Relaxed structures: R-3m GeSb2Te4(0001) on P63/mmc MoTe2(0001)

3 cells of GeSb2Te4(0001) on 4 of MoTe2(0001), with [1-100] along [11-20]; the film is strained by −3.9% and −3.9% in the plane and +4.0% along its normal. The learned potential PET-MAD placed the film on the substrate, for up to three pairs of terminations. DFT then relaxed up to 6 Å on each side of the interface, with the rest of the substrate held and the rest of the film rigid, and the same atoms of each slab alone.

The strained slab of R-3m GeSb2Te4(0001) alone (6 Ge, 12 Sb and 24 Te atoms), relaxed in r2SCAN+rVV10:
42
Lattice="7.0916 0 0 -3.5458 6.1415 0 0 0 40.32" pbc="T T F"
Te 4.411 0.834 7.436
Te 0.865 2.881 7.436
Te -2.681 4.928 7.436
Sb 2.047 0.832 9.197
Sb -1.499 2.879 9.197
Sb 2.047 4.926 9.197
Te -0.318 0.832 11.281
Te 3.228 2.879 11.281
Te -0.318 4.926 11.281
Ge 4.409 0.83 13.007
Ge 0.863 2.877 13.007
Ge -2.683 4.925 13.007
Te 2.045 0.831 14.76
Te -1.501 2.878 14.76
Te 2.045 4.925 14.76
Sb -0.319 0.831 16.846
Sb 3.227 2.878 16.846
Sb -0.319 4.925 16.846
Te 4.409 0.83 18.617
Te 0.863 2.877 18.617
Te -2.683 4.924 18.617
Te 2.047 0.832 21.702
Te -1.498 2.879 21.702
Te 2.048 4.926 21.702
Sb -0.316 0.834 23.475
Sb 3.229 2.881 23.475
Sb -0.316 4.928 23.475
Te 4.41 0.832 25.563
Te 0.864 2.879 25.563
Te -2.682 4.926 25.563
Ge 2.045 0.83 27.314
Ge -1.501 2.877 27.314
Ge 2.045 4.925 27.314
Te -0.319 0.833 29.032
Te 3.227 2.88 29.032
Te -0.319 4.927 29.032
Sb 4.414 0.834 31.123
Sb 0.868 2.881 31.123
Sb -2.678 4.928 31.123
Te 2.047 0.83 32.894
Te -1.499 2.877 32.894
Te 2.047 4.925 32.894
